Relaxed structures from a DFT study of an O vacancy near the interface of Hf0.5Zr0.5O2/SiO2 on Si(001)

They can include metastable forms and reference structures, such as a clean host or a free molecule. Learned potentials proposed many of the starting structures, and made any amorphous part.

A periodic cell (H4Hf17O129Si122Zr16, charge +2), relaxed in r2SCAN:
288
Lattice="10.8885 0 0 0 10.8885 0 1.0861 -0.355 38.0228" pbc="T T T"
O 2.859 2.758 0.094
O 8.32 8.126 0.157
Si 4.037 3.883 0.278
Si 9.453 9.292 0.282
Si 1.604 1.763 0.42
Si 1.994 7.065 0.43
Si 4.092 9.394 0.403
Si 7.203 6.99 0.492
Si 7.515 1.824 0.583
Si 9.186 3.599 0.598
Si 2.831 0.072 1.6
Si 5.673 2.808 1.648
Si 0.233 8.178 1.563
Si 8.48 0.043 1.725
Si 3.04 5.477 1.738
Si 5.633 8.217 1.73
Si 0.109 2.793 1.848
Si 8.314 5.408 1.788
Si 4.27 1.402 2.966
Si 9.778 6.817 3.002
Si 1.533 9.564 2.998
Si 7.028 9.593 3.044
Si 6.929 4.131 3.15
Si 1.562 4.179 3.075
Si 4.354 6.83 3.13
Si 9.791 1.322 3.19
Si 5.627 0.053 4.377
Si 8.351 2.734 4.431
Si 2.93 2.758 4.374
Si 0.215 5.516 4.44
Si 2.916 8.217 4.38
Si 8.399 8.191 4.369
Si 0.261 -0.022 4.493
Si 5.654 5.492 4.533
Si 1.609 1.398 5.788
Si 6.982 1.391 5.769
Si 4.254 4.105 5.792
Si 9.732 4.118 5.769
Si 1.57 6.875 5.774
Si 7.059 6.862 5.805
Si 9.735 9.525 5.787
Si 4.284 9.57 5.757
Si 8.362 0.027 7.101
Si 0.214 2.756 7.124
Si 5.637 2.754 7.131
Si 2.913 5.5 7.122
Si 5.66 8.219 7.131
Si 2.952 0.043 7.157
Si 8.395 5.476 7.16
Si 0.206 8.188 7.156
Si 4.316 1.403 8.518
Si 9.716 1.389 8.465
Si 1.564 4.145 8.476
Si 6.996 4.11 8.488
Si 4.291 6.838 8.483
Si 9.746 6.838 8.53
Si 1.57 9.555 8.494
Si 7.028 9.578 8.488
Si 11.054 0.008 9.82
Si 8.344 2.734 9.839
Si 2.954 2.815 9.822
Si 5.694 0.043 9.862
Si 5.646 5.476 9.852
Si 11.106 5.474 9.871
Si 2.949 8.205 9.854
Si 8.366 8.214 9.864
Si 1.563 1.411 11.057
Si 9.686 4.119 11.168
Si 1.585 6.847 11.217
Si 6.982 6.858 11.204
Si 4.356 9.552 11.197
Si 7.025 1.381 11.272
Si 4.31 4.137 11.259
Si 9.704 9.568 11.257
Si 2.971 0.117 12.384
Si 11.055 2.689 12.409
Si 8.351 5.514 12.536
Si 5.671 2.756 12.63
Si 2.965 5.542 12.609
Si 5.674 8.193 12.648
Si 11.106 8.205 12.571
Si 8.324 -0.013 12.688
Si 1.514 4.07 13.696
Si 1.674 9.636 13.725
Si 4.28 1.344 13.916
Si 9.78 1.364 13.904
Si 9.723 6.855 13.929
Si 7.021 4.168 13.955
Si 4.25 6.921 14.084
Si 6.997 9.512 14.156
Si 2.609 2.536 15.034
Si 0.549 0.217 15.126
Si 8.717 3.034 15.125
Si 10.928 5.219 15.06
Si 3.285 8.813 15.209
Si 5.093 10.439 15.234
Si 5.873 5.744 15.315
Si 8.217 7.87 15.463
O 1.564 1.409 15.615
O 9.831 4.124 15.683
O 7.043 6.783 15.785
H 0.812 5.85 16.156
O 8.068 2.291 16.433
O 3.052 3.377 16.366
O 11.143 10.251 16.51
H 5.355 -0.019 16.64
O 5.248 5.245 16.742
O 2.499 8.725 16.688
O 8.867 8.113 16.978
Si 1.234 9.376 17.475
Si 2.555 3.418 17.893
Si 7.874 2.66 17.978
O 1.046 4.04 18.024
O 9.971 5.916 18.036
O 6.425 3.363 18.17
Si 5.317 4.547 18.175
Si 9.78 7.516 18.175
O 11.231 8.213 18.16
O 2.533 1.921 18.476
O 9.21 3.459 18.471
O 3.796 4.178 18.645
Si 10.474 4.484 18.6
O 1.786 10.294 18.693
O 7.745 1.297 18.82
O 5.907 5.521 19.349
Si 1.938 0.811 19.448
O 9.091 7.791 19.663
O 11.371 1.367 19.986
O 6.714 10.055 19.985
Si 7.599 0.513 20.194
O 10.716 4.633 20.204
O 9.124 0.193 20.71
O 2.898 0.631 20.739
Si 6.368 5.141 20.847
O 7.828 4.51 21.124
Si 10.402 1.02 21.21
Hf 6.032 8.724 21.243
Si 9.289 7.986 21.251
O 6.993 1.375 21.439
O 5.312 4.089 21.54
O 6.371 6.619 21.556
O 4.163 8.24 21.708
O 10.42 8.96 21.734
Zr 9.72 4.424 21.81
O 3.356 5.762 21.816
O 7.906 8.505 22.032
O 9.424 6.563 22.098
O 9.96 2.327 22.166
O 2.792 3.205 22.223
Si 3.929 4.343 22.299
O 1.618 7.64 22.276
O 11.279 0.307 22.4
Si 3.131 7.234 22.415
Hf 2.981 1.061 22.625
O 5.686 10.104 22.655
O 11.307 4.759 23.166
Zr 0.822 9.225 23.2
Hf 6.592 0.9 23.275
Zr 7.622 6.728 23.334
O 2.775 9.989 23.308
O 4.73 1.717 23.458
O 1.644 1.81 23.884
O 6.409 5.16 23.867
O 3.915 4.501 23.982
O 8.855 4.88 23.969
Hf 10.529 1.402 24.144
O 3.486 7.287 24.096
O 8.517 0.869 24.211
Hf 1.857 3.818 24.215
O 5.989 7.74 24.222
Zr 4.55 9.365 24.343
Zr 10.566 6.053 24.643
O 8.896 7.454 24.762
O 11.583 7.864 24.794
O 10.899 10.48 24.888
O 6.651 2.166 25.065
Hf 5.035 6.047 25.065
O 6.213 10.462 25.113
Zr 7.454 4.007 25.211
O 3.705 0.321 25.305
O 10.99 3.012 25.372
O 1.485 5.501 25.439
Zr 4.521 2.281 25.628
O 2.713 3.055 25.968
Zr 7.685 0.386 26.138
Hf 2.222 7.349 26.14
O 5.563 4.178 26.173
O 3.845 8.8 26.235
O 6.852 6.294 26.368
O 9.941 5.933 26.585
O 3.803 6.113 26.618
O 8.602 9.547 26.654
Hf 8.574 7.427 26.75
O 9.637 1.204 26.916
Hf 10.615 10.208 26.923
O 1.405 0.751 27.035
O 1.457 9.123 27.04
O 8.04 3.832 27.071
Zr 3.127 10.576 27.102
Hf 1.054 2.716 27.252
O 4.513 1.363 27.436
O 7.19 1.261 27.928
O 10.177 7.953 27.985
Zr 6.576 5.002 28.088
O 1.866 6.795 28.132
O 10.439 3.827 28.214
Hf 8.899 2.452 28.431
O 2.32 3.777 28.41
Zr 3.44 5.489 28.623
O 8.224 6.21 28.602
O 4.955 3.887 28.75
Hf 10.141 5.803 28.817
O 5.286 6.599 28.862
O 10.673 10.32 28.971
O 2.824 9.676 29.116
Zr 5.604 1.94 29.171
Zr 0.938 8.499 29.151
O 0.938 1.888 29.448
O 7.36 3.428 29.457
O 5.389 10.495 29.529
Hf 5.699 8.463 29.582
O 3.765 1.527 29.997
O 11.105 6.921 30.215
O 9.235 1.793 30.292
Hf 2.378 2.988 30.317
O 7.391 8.296 30.4
O 2.861 5.162 30.472
Zr 10.913 0.485 30.712
Hf 3.647 10.463 30.693
O 9.642 4.637 30.751
O 0.898 9.363 31.049
O 4.542 8.569 31.098
O 5.883 2.489 31.297
Zr 7.943 3.24 31.502
O 1.998 0.862 31.694
O 1.088 3.658 31.78
Si 10.614 4.5 32.035
Si 7.743 8.432 31.992
O 3.56 3.403 32.118
O 7.075 4.964 32.098
O 9.2 7.856 32.222
Hf 11.182 7.867 32.302
O 9.911 0.152 32.419
O 2.443 7.242 32.386
O 7.504 9.979 32.368
Si 4.877 2.6 32.579
Zr 2.559 5.189 32.617
O 7.816 1.715 32.721
O 11.258 5.813 32.706
O 6.558 7.606 32.81
O 3.213 9.849 32.816
O 4.284 1.109 32.922
Si 8.422 0.26 33.045
Si 2.762 0.492 33.118
O 9.745 3.618 33.12
O 4.758 5.989 33.071
Si 6.415 5.963 33.165
Hf 4.061 7.972 33.184
O 5.465 3.322 33.911
O 11.185 8.753 34.044
O 1.923 0.803 34.41
O 8.236 0.071 34.649
O 2.44 5.242 34.554
O 7.217 5.833 34.564
Si 9.98 3.458 34.805
O 3.396 7.638 34.986
O 11.514 2.916 35.108
O 8.784 2.52 35.3
O 9.648 4.938 35.338
O 9.245 7.494 35.3
O 3.488 2.575 35.357
Si 1.957 1.998 35.533
Si 5.118 2.827 35.46
Si 10.728 8.177 35.485
O 6.193 1.591 35.597
Si 8.494 6.078 35.562
Si 2.408 6.474 35.614
Si 7.804 1.264 35.664
O 11.787 7.002 35.824
O 5.441 3.849 36.68
O 10.8 9.269 36.697
O 1.866 1.315 36.986
O 7.867 6.013 37.047
O 2.822 5.891 37.053
O 8.165 0.818 37.151
H 5.81 9.593 37.195
H 10.736 3.646 37.274
O 4.092 7.897 37.956

A periodic cell (H4Hf17O129Si122Zr16), relaxed in r2SCAN:
288
Lattice="10.8885 0 0 0 10.8885 0 1.0861 -0.355 38.0228" pbc="T T T"
O 2.851 2.753 0.148
O 8.316 8.132 0.192
Si 4.029 3.88 0.293
Si 9.456 9.291 0.261
Si 1.586 1.76 0.425
Si 2.003 7.076 0.383
Si 4.103 9.415 0.424
Si 7.192 6.995 0.488
Si 7.503 1.815 0.561
Si 9.176 3.595 0.603
Si 0.236 8.17 1.543
Si 2.821 0.075 1.617
Si 8.478 0.04 1.713
Si 5.67 2.799 1.653
Si 3.023 5.485 1.726
Si 5.63 8.216 1.746
Si 8.3 5.404 1.788
Si 0.094 2.787 1.861
Si 4.268 1.397 2.979
Si 9.778 6.811 2.994
Si 1.526 9.549 3.001
Si 7.032 9.591 3.05
Si 1.557 4.178 3.076
Si 4.341 6.823 3.132
Si 9.778 1.311 3.196
Si 6.925 4.12 3.158
Si 5.625 0.043 4.387
Si 8.344 2.722 4.443
Si 2.924 2.755 4.38
Si 0.207 5.507 4.443
Si 2.908 8.205 4.39
Si 8.4 8.181 4.371
Si 0.251 -0.037 4.497
Si 5.642 5.481 4.536
Si 1.603 1.385 5.793
Si 6.977 1.376 5.787
Si 4.248 4.094 5.807
Si 9.729 4.104 5.779
Si 7.055 6.849 5.808
Si 1.564 6.859 5.787
Si 9.732 9.51 5.8
Si 4.282 9.556 5.768
Si 8.357 0.007 7.119
Si 0.209 2.739 7.137
Si 5.632 2.74 7.145
Si 2.905 5.482 7.14
Si 5.657 8.201 7.143
Si 2.947 0.028 7.166
Si 8.388 5.46 7.169
Si 11.089 8.17 7.17
Si 4.311 1.387 8.532
Si 9.713 1.368 8.483
Si 1.558 4.123 8.499
Si 6.996 4.091 8.506
Si 4.291 6.816 8.499
Si 9.741 6.815 8.546
Si 1.567 9.537 8.508
Si 7.024 9.554 8.512
Si 11.052 -0.015 9.839
Si 2.95 2.79 9.847
Si 5.689 0.029 9.879
Si 8.344 2.712 9.861
Si 11.093 5.447 9.895
Si 5.643 5.452 9.871
Si 2.946 8.184 9.866
Si 8.363 8.182 9.887
Si 1.558 1.384 11.086
Si 9.681 4.085 11.209
Si 1.581 6.823 11.23
Si 6.986 6.819 11.235
Si 4.35 9.537 11.209
Si 7.024 1.361 11.298
Si 4.314 4.108 11.284
Si 9.702 9.54 11.279
Si 2.962 0.085 12.413
Si 11.057 2.656 12.45
Si 2.96 5.514 12.619
Si 8.335 5.46 12.589
Si 5.677 8.181 12.646
Si 11.104 8.173 12.593
Si 8.325 -0.038 12.711
Si 5.674 2.73 12.671
Si 1.527 4.038 13.73
Si 1.666 9.604 13.761
Si 4.277 1.307 13.942
Si 9.782 1.321 13.947
Si 9.728 6.811 13.948
Si 7.011 4.118 14.046
Si 4.253 6.913 14.063
Si 6.999 9.481 14.172
Si 2.624 2.509 15.079
Si 10.934 5.179 15.091
Si 0.556 0.177 15.184
Si 8.724 2.963 15.21
Si 3.278 8.766 15.233
Si 5.846 5.758 15.334
Si 5.09 10.398 15.257
Si 8.235 7.841 15.476
O 1.565 1.386 15.627
O 9.842 4.079 15.7
O 7.052 6.763 15.788
H 0.839 5.811 16.168
O 3.067 3.312 16.422
O 8.166 2.186 16.537
O 11.202 10.239 16.586
H 5.36 -0.055 16.658
O 5.108 5.393 16.741
O 2.488 8.635 16.698
O 8.91 8.097 16.961
Si 1.286 9.345 17.551
O 6.467 3.541 17.93
Si 7.853 2.708 18.037
Si 2.582 3.364 17.965
O 10.022 5.902 17.982
O 1.058 3.962 18.061
Si 5.299 4.637 18.148
Si 9.785 7.493 18.199
O 11.226 8.227 18.234
O 9.22 3.464 18.521
O 2.652 1.883 18.582
Si 10.498 4.487 18.637
O 3.813 4.192 18.656
O 1.975 10.237 18.712
O 7.457 1.493 19
O 5.915 5.571 19.32
Si 2.067 0.737 19.544
O 9.007 7.722 19.632
O 11.453 1.227 19.935
O 6.647 10.072 20.009
O 10.748 4.743 20.206
Si 7.529 0.534 20.287
O 9.121 0.216 20.465
Si 6.38 5.191 20.826
O 2.949 0.571 20.884
Si 10.38 0.988 21.094
O 7.836 4.549 21.076
Si 9.23 7.985 21.223
Hf 6.011 8.797 21.351
O 5.315 4.135 21.484
O 6.38 6.661 21.532
O 10.432 8.929 21.544
O 7.091 1.207 21.68
O 3.296 5.726 21.728
Zr 9.734 4.435 21.816
O 10.028 2.38 21.916
O 4.154 8.221 21.904
O 7.895 8.573 22.049
O 9.372 6.584 22.091
O 2.869 3.124 22.21
O 1.57 7.637 22.211
Si 3.926 4.332 22.256
O 11.011 0.247 22.396
Si 3.05 7.157 22.42
O 5.412 10.271 22.615
Hf 3.172 1.015 22.794
O 11.327 4.752 23.145
Zr 0.707 9.197 23.148
O 2.596 9.951 23.316
Zr 7.616 6.626 23.355
Hf 6.598 0.848 23.575
O 4.902 1.93 23.579
O 1.612 1.766 23.773
O 3.881 4.544 23.92
O 8.885 4.845 23.944
O 6.485 5.012 23.888
Hf 10.44 1.512 24.009
O 8.429 1.947 24.048
O 3.386 7.171 24.084
O 5.909 7.615 24.075
Hf 1.864 3.785 24.203
Zr 4.461 9.191 24.184
Zr 10.491 5.992 24.713
O 11.498 7.826 24.725
O 8.796 7.427 24.805
O 10.577 10.593 24.833
O 6.31 10.141 24.93
Hf 5.053 5.937 25.04
O 3.778 0.302 25.124
Zr 7.537 3.605 25.076
O 11.006 3.047 25.304
O 1.439 5.458 25.449
O 6.56 1.717 25.559
Zr 4.542 2.249 25.751
O 2.688 3.006 25.962
O 5.614 4.063 26.032
Hf 2.153 7.301 26.079
O 3.681 8.736 26.057
O 6.723 6.362 26.396
O 3.778 6.037 26.565
O 9.887 5.959 26.628
Zr 6.842 -0.223 26.814
Hf 8.451 7.46 26.813
O 8.545 9.616 26.77
O 1.47 0.748 26.949
Hf 10.524 10.402 26.88
O 8.02 3.778 26.97
O 1.292 9.119 26.955
Zr 3.091 10.465 26.98
O 9.928 1.433 27.128
Hf 0.951 2.693 27.221
O 4.665 1.036 27.427
Zr 6.526 4.973 27.975
O 1.893 6.845 28.102
O 10.064 7.872 28.111
O 7.266 1.177 28.241
O 10.414 3.904 28.268
O 2.241 3.788 28.392
Hf 8.878 2.513 28.452
O 4.907 3.795 28.588
Zr 3.414 5.483 28.574
O 8.128 6.148 28.594
Hf 10.062 5.843 28.854
O 5.242 6.546 28.87
O 2.86 9.693 28.962
O 10.622 10.314 28.96
Zr 0.894 8.514 29.071
Zr 5.592 1.909 29.288
O 0.911 1.876 29.439
Hf 5.679 8.496 29.406
O 7.306 3.493 29.474
O 5.399 -0.256 29.836
O 3.691 1.572 29.972
O 11.147 6.936 30.233
O 9.254 1.895 30.349
Hf 2.327 3.014 30.287
O 7.33 8.331 30.325
O 2.885 5.151 30.455
Hf 3.567 10.451 30.636
Zr 10.882 0.506 30.676
O 9.572 4.713 30.808
O 4.421 8.566 30.979
O 0.968 9.399 30.987
O 5.837 2.559 31.342
Zr 7.923 3.278 31.483
O 1.955 0.908 31.715
O 1.042 3.734 31.755
Si 7.702 8.479 31.9
Si 10.573 4.56 32.059
O 7.087 4.992 32.139
O 9.174 7.929 32.14
O 3.494 3.421 32.151
Hf 11.165 7.911 32.221
O 2.402 7.267 32.346
O 7.463 10.013 32.333
O 9.883 0.141 32.398
Si 4.823 2.651 32.612
Zr 2.515 5.229 32.562
O 7.801 1.749 32.729
O 11.209 5.87 32.744
O 6.533 7.649 32.755
O 3.209 9.891 32.81
Si 8.393 0.28 33.008
O 4.256 1.172 33.004
O 4.748 6.016 33.029
Hf 4.064 8.011 33.033
Si 2.745 0.527 33.108
Si 6.396 6.016 33.145
O 9.748 3.644 33.155
O 5.427 3.376 33.944
O 11.17 8.769 34.009
O 1.913 0.822 34.424
O 2.45 5.26 34.522
O 8.21 0.084 34.626
O 7.188 5.917 34.568
Si 9.968 3.477 34.814
O 3.428 7.679 34.901
O 11.499 2.936 35.157
O 8.786 2.527 35.333
O 9.26 7.506 35.32
O 3.472 2.595 35.426
O 9.612 4.945 35.378
Si 10.75 8.187 35.445
Si 1.943 2.008 35.541
Si 5.1 2.85 35.468
Si 2.455 6.523 35.535
Si 7.792 1.272 35.641
O 6.183 1.619 35.613
Si 8.475 6.109 35.552
O 11.832 7.042 35.812
O 5.432 3.852 36.714
O 10.797 9.268 36.688
O 1.85 1.318 37.004
O 2.872 5.94 36.995
O 7.844 6.046 37.048
O 8.146 0.811 37.139
H 5.839 9.631 37.237
H 10.754 3.662 37.299
O 4.106 7.925 37.973

A periodic cell (H4Hf17O129Si122Zr16, charge +2), relaxed in r2SCAN:
288
Lattice="10.8885 0 0 0 10.8885 0 1.0861 -0.355 38.0228" pbc="T T T"
O 2.851 2.757 0.157
O 8.319 8.132 0.204
Si 4.03 3.881 0.282
Si 9.457 9.291 0.251
Si 1.586 1.761 0.41
Si 2 7.067 0.379
Si 4.103 9.407 0.407
Si 7.508 1.818 0.547
Si 7.197 6.991 0.482
Si 9.184 3.599 0.589
Si 0.238 8.17 1.549
Si 2.825 0.072 1.61
Si 8.477 0.042 1.711
Si 5.674 2.798 1.653
Si 3.025 5.481 1.733
Si 5.632 8.216 1.743
Si 8.308 5.4 1.79
Si 0.094 2.786 1.858
Si 4.27 1.394 2.967
Si 9.782 6.809 2.988
Si 1.529 9.552 2.994
Si 7.034 9.589 3.04
Si 1.558 4.173 3.069
Si 4.343 6.823 3.126
Si 9.779 1.311 3.189
Si 6.927 4.12 3.152
Si 5.628 0.043 4.386
Si 8.347 2.722 4.448
Si 2.928 2.75 4.383
Si 0.208 5.504 4.446
Si 2.91 8.207 4.393
Si 8.402 8.179 4.373
Si 0.253 -0.037 4.497
Si 5.643 5.48 4.537
Si 1.604 1.382 5.789
Si 6.98 1.374 5.782
Si 4.253 4.092 5.802
Si 9.733 4.103 5.777
Si 7.057 6.846 5.803
Si 1.568 6.856 5.781
Si 9.735 9.508 5.795
Si 4.286 9.557 5.763
Si 8.36 0.004 7.124
Si 0.213 2.737 7.144
Si 2.909 5.479 7.144
Si 5.66 8.2 7.147
Si 2.95 0.027 7.171
Si 5.636 2.739 7.15
Si 8.39 5.459 7.175
Si 0.204 8.168 7.174
Si 4.314 1.385 8.53
Si 9.716 1.366 8.481
Si 1.562 4.12 8.499
Si 7 4.089 8.505
Si 4.295 6.815 8.496
Si 9.744 6.814 8.543
Si 1.571 9.534 8.505
Si 7.027 9.551 8.51
Si 11.055 -0.017 9.846
Si 5.692 0.028 9.886
Si 8.347 2.709 9.87
Si 2.953 2.788 9.855
Si 11.098 5.447 9.901
Si 5.647 5.45 9.879
Si 2.95 8.182 9.873
Si 8.366 8.181 9.895
Si 1.563 1.378 11.086
Si 9.687 4.084 11.208
Si 1.586 6.821 11.231
Si 6.989 6.817 11.235
Si 4.356 9.531 11.209
Si 7.027 1.358 11.301
Si 4.318 4.105 11.287
Si 9.706 9.538 11.28
Si 2.964 0.08 12.427
Si 11.065 2.652 12.462
Si 2.964 5.513 12.628
Si 8.339 5.457 12.599
Si 11.108 8.17 12.601
Si 8.329 -0.041 12.719
Si 5.678 2.728 12.68
Si 5.682 8.18 12.657
Si 1.533 4.039 13.734
Si 1.67 9.596 13.766
Si 4.284 1.303 13.947
Si 9.789 1.315 13.946
Si 9.733 6.808 13.949
Si 7.014 4.116 14.047
Si 4.253 6.915 14.066
Si 7.002 9.48 14.177
Si 2.628 2.507 15.092
Si 10.943 5.179 15.103
Si 0.56 0.17 15.2
Si 8.731 2.96 15.216
Si 5.847 5.756 15.345
Si 3.282 8.767 15.251
Si 5.099 10.401 15.271
Si 8.241 7.838 15.485
O 1.566 1.383 15.624
O 9.849 4.075 15.696
O 7.057 6.759 15.784
H 0.85 5.813 16.176
O 3.074 3.302 16.432
O 8.168 2.181 16.533
O 11.211 10.233 16.596
H 5.377 -0.05 16.669
O 5.105 5.394 16.746
O 2.494 8.633 16.709
O 8.919 8.095 16.96
Si 1.292 9.339 17.57
O 6.463 3.535 17.918
Si 7.849 2.705 18.034
Si 2.583 3.357 17.977
O 10.025 5.895 17.971
O 1.056 3.951 18.055
Si 5.297 4.63 18.151
Si 9.79 7.484 18.2
O 11.231 8.218 18.241
O 9.215 3.462 18.519
O 2.654 1.878 18.598
Si 10.498 4.481 18.632
O 3.811 4.19 18.662
O 1.98 10.232 18.727
O 7.452 1.486 18.988
O 5.921 5.559 19.322
Si 2.068 0.733 19.561
O 9.004 7.71 19.627
O 11.452 1.22 19.947
O 6.643 10.067 20.003
O 10.751 4.74 20.2
Si 7.525 0.53 20.275
O 9.115 0.216 20.464
Si 6.379 5.189 20.829
O 2.942 0.569 20.907
Si 10.372 0.985 21.099
O 7.837 4.557 21.092
Si 9.237 7.984 21.213
Hf 6.011 8.794 21.342
O 5.32 4.132 21.496
O 6.371 6.662 21.529
O 10.441 8.93 21.52
O 7.082 1.209 21.666
O 3.303 5.724 21.744
Zr 9.741 4.433 21.808
O 10.024 2.379 21.921
O 4.153 8.228 21.927
O 7.897 8.571 22.038
O 9.385 6.588 22.092
O 2.877 3.121 22.234
O 1.566 7.63 22.213
Si 3.934 4.331 22.271
O 10.987 0.241 22.409
Si 3.047 7.156 22.425
O 5.41 10.277 22.608
Hf 3.17 1.017 22.814
O 11.333 4.751 23.143
Zr 0.698 9.193 23.138
Zr 7.621 6.629 23.336
O 2.583 9.947 23.323
Hf 6.599 0.853 23.552
O 4.926 1.951 23.599
O 1.597 1.763 23.774
O 3.886 4.543 23.938
O 8.892 4.849 23.944
O 6.494 5.023 23.898
Hf 10.432 1.505 24.015
O 8.417 1.956 24.041
O 3.383 7.178 24.095
O 5.912 7.622 24.069
Hf 1.86 3.783 24.204
Zr 4.457 9.189 24.164
Zr 10.503 5.998 24.697
O 11.501 7.828 24.721
O 8.799 7.434 24.791
O 10.531 10.588 24.848
O 6.288 10.152 24.93
Hf 5.058 5.952 25.039
O 3.751 0.332 25.099
Zr 7.56 3.618 25.066
O 11 3.049 25.31
O 1.444 5.461 25.449
O 6.588 1.698 25.59
Zr 4.545 2.274 25.741
O 2.69 2.99 25.969
O 5.633 4.07 26.029
Hf 2.159 7.311 26.068
O 3.708 8.757 26.071
O 6.7 6.412 26.421
O 3.783 6.044 26.565
O 9.888 5.965 26.616
Zr 6.789 -0.112 26.784
Hf 8.465 7.457 26.788
O 8.457 9.626 26.812
O 1.422 0.747 26.934
O 1.284 9.13 26.933
Hf 10.473 10.386 26.891
Zr 3.045 10.489 26.941
O 8.025 3.797 26.967
O 9.89 1.425 27.136
Hf 0.937 2.695 27.222
O 4.702 0.991 27.393
Zr 6.527 4.979 27.973
O 1.881 6.843 28.09
O 10.068 7.904 28.074
O 7.263 1.196 28.27
O 10.419 3.916 28.265
O 2.245 3.773 28.389
Hf 8.882 2.536 28.465
O 4.908 3.766 28.566
Zr 3.39 5.474 28.559
O 8.133 6.168 28.58
Hf 10.066 5.86 28.842
O 5.227 6.52 28.881
O 2.85 9.685 28.93
O 10.617 10.318 28.971
Zr 0.9 8.528 29.057
Zr 5.591 1.933 29.29
O 0.914 1.876 29.433
O 7.307 3.518 29.477
Hf 5.637 8.452 29.481
O 5.373 10.557 29.753
O 3.7 1.547 29.963
O 11.136 6.964 30.219
Hf 2.33 3.006 30.291
O 9.261 1.91 30.354
O 2.878 5.149 30.446
O 7.31 8.301 30.352
Hf 3.534 10.434 30.614
Zr 10.883 0.514 30.678
O 9.577 4.725 30.796
O 4.395 8.531 30.995
O 1.019 9.41 30.977
O 5.843 2.55 31.336
Zr 7.929 3.293 31.491
O 1.97 0.917 31.707
O 1.046 3.732 31.751
Si 7.705 8.479 31.922
Si 10.579 4.567 32.046
O 3.506 3.425 32.138
O 7.079 5.002 32.136
O 9.183 7.943 32.145
Hf 11.177 7.923 32.214
O 7.459 10.021 32.323
O 9.883 0.134 32.391
O 2.406 7.273 32.368
Si 4.832 2.654 32.61
Zr 2.521 5.232 32.559
O 7.809 1.756 32.727
O 11.219 5.88 32.723
O 6.536 7.656 32.784
O 3.222 9.897 32.8
Si 8.393 0.283 33.002
O 4.268 1.179 33.013
O 4.744 6.025 33.043
Si 2.759 0.534 33.103
O 9.748 3.656 33.144
Hf 4.054 8.013 33.086
Si 6.394 6.019 33.154
O 5.433 3.386 33.939
O 11.179 8.762 34.009
O 1.919 0.825 34.414
O 2.437 5.253 34.52
O 8.21 0.085 34.62
O 7.186 5.905 34.575
Si 9.97 3.481 34.804
O 3.409 7.671 34.934
O 11.5 2.937 35.149
O 8.789 2.531 35.325
O 9.251 7.51 35.32
O 3.474 2.601 35.424
O 9.619 4.948 35.373
Si 10.744 8.182 35.44
Si 1.945 2.013 35.528
Si 5.103 2.854 35.46
Si 8.477 6.105 35.548
Si 2.431 6.504 35.544
Si 7.793 1.277 35.63
O 6.185 1.625 35.609
O 11.813 7.03 35.825
O 5.432 3.856 36.71
O 10.795 9.267 36.684
O 1.851 1.322 36.995
O 2.853 5.919 37.004
O 7.852 6.038 37.049
O 8.146 0.814 37.132
H 5.835 9.618 37.216
H 10.771 3.676 37.292
O 4.107 7.91 37.973
